Relaxed surfaces of Rh2ZnSi (Fm-3m)

Miller indices refer to the conventional cell with roughly a = 5.9 Å. A slab's termination, or an adsorbate's site, needn't be the most stable one. Unless it was free, the lattice is the bulk crystal's, which may come from another functional.

A (110) slab (8 Rh, 4 Si and 4 Zn atoms), relaxed in RPBE:
16
Lattice="4.2349 0 0 0 5.9891 0 0 0 20.6924" pbc="T T F"
Zn 0 0 6.765
Rh 2.117 1.514 7.277
Si 0 2.995 7.277
Rh 2.117 4.475 7.277
Si 2.117 0 9.235
Rh 0 1.481 9.317
Zn 2.117 2.995 9.305
Rh 0 4.508 9.317
Zn 0 0 11.387
Rh 2.117 1.513 11.375
Rh 2.117 4.476 11.375
Si 0 2.995 11.458
Si 2.117 0 13.415
Rh 0 1.481 13.415
Rh 0 4.508 13.415
Zn 2.117 2.995 13.927

A (110) slab with C added as an adsorbate (1 C, 16 Rh, 8 Si and 8 Zn atoms), relaxed in RPBE with the first 16 atoms held:
33
Lattice="4.2349 5.9891 0 -4.2349 5.9891 0 0 0 20.6924" pbc="T T F"
Zn 0 0 5.515
Zn 0 5.989 5.515
Si 0 2.995 6.027
Rh -2.117 4.475 6.027
Rh 2.117 4.475 6.027
Rh -2.117 7.503 6.027
Rh 2.117 7.503 6.027
Si 0 8.984 6.027
Si -2.117 5.989 7.985
Si 2.117 5.989 7.985
Rh 0 1.481 8.067
Zn -2.117 2.995 8.055
Zn 2.117 2.995 8.055
Rh 0 4.508 8.067
Rh 0 7.47 8.067
Rh 0 10.497 8.067
Rh 2.102 4.481 10.085
Zn -4.21 5.989 10.13
Rh 2.102 7.496 10.084
Si 0.01 3.007 10.159
Rh -2.077 4.454 10.212
Zn -0.023 5.989 10.185
Rh -2.077 7.523 10.211
Si 0.01 8.971 10.159
Rh -0.091 1.576 12.14
Si 2.265 5.989 12.083
Rh -0.091 10.403 12.14
Rh 0.257 4.563 12.3
Si -2.567 5.989 12.283
Rh 0.258 7.416 12.3
Zn -2.048 3.206 12.789
Zn -2.048 8.773 12.788
C -0.855 5.99 13.011

A (110) slab with C added as an adsorbate (1 C, 16 Rh, 8 Si and 8 Zn atoms), relaxed in RPBE with the first 16 atoms held:
33
Lattice="4.2349 5.9891 0 -4.2349 5.9891 0 0 0 20.6924" pbc="T T F"
Zn 0 0 5.515
Zn 0 5.989 5.515
Si 0 2.995 6.027
Rh -2.117 4.475 6.027
Rh 2.117 4.475 6.027
Rh -2.117 7.503 6.027
Rh 2.117 7.503 6.027
Si 0 8.984 6.027
Si -2.117 5.989 7.985
Si 2.117 5.989 7.985
Rh 0 1.481 8.067
Zn -2.117 2.995 8.055
Zn 2.117 2.995 8.055
Rh 0 4.508 8.067
Rh 0 7.47 8.067
Rh 0 10.497 8.067
Si 0 2.995 10.076
Zn 0 6.009 10.124
Zn 0 11.958 10.124
Rh -2.084 4.467 10.161
Rh 2.084 4.467 10.161
Rh -2.152 7.511 10.161
Rh 2.152 7.511 10.161
Si 0 8.984 10.261
Rh 0 1.573 12.243
Rh 0 4.415 12.243
Si -2.118 5.989 12.19
Si 2.118 5.989 12.19
Rh 0 7.385 12.193
Rh 0 10.583 12.194
Zn -1.916 8.984 12.869
Zn 1.916 8.984 12.869
C 0 2.994 13.436

A (110) slab (16 Rh, 8 Si and 8 Zn atoms), relaxed in RPBE with the first 16 atoms held:
32
Lattice="4.2349 5.9891 0 -4.2349 5.9891 0 0 0 20.6924" pbc="T T F"
Zn 0 0 5.515
Zn 0 5.989 5.515
Si 0 2.995 6.027
Rh -2.117 4.475 6.027
Rh 2.117 4.475 6.027
Rh -2.117 7.503 6.027
Rh 2.117 7.503 6.027
Si 0 8.984 6.027
Si -2.117 5.989 7.985
Si 2.117 5.989 7.985
Rh 0 1.481 8.067
Zn -2.117 2.995 8.055
Zn 2.117 2.995 8.055
Rh 0 4.508 8.067
Rh 0 7.47 8.067
Rh 0 10.497 8.067
Rh -2.116 4.478 10.129
Rh 2.121 4.475 10.129
Zn -4.232 5.989 10.137
Zn 0.004 5.989 10.137
Rh -2.116 7.499 10.128
Rh 2.121 7.503 10.129
Si 0.002 2.995 10.21
Si 0.002 8.983 10.21
Rh 0.002 1.479 12.168
Rh 0.005 4.509 12.166
Si -2.12 5.989 12.18
Si 2.124 5.989 12.179
Rh 0.005 7.47 12.166
Rh 0.002 10.5 12.168
Zn -2.114 2.996 12.695
Zn -2.114 8.982 12.694
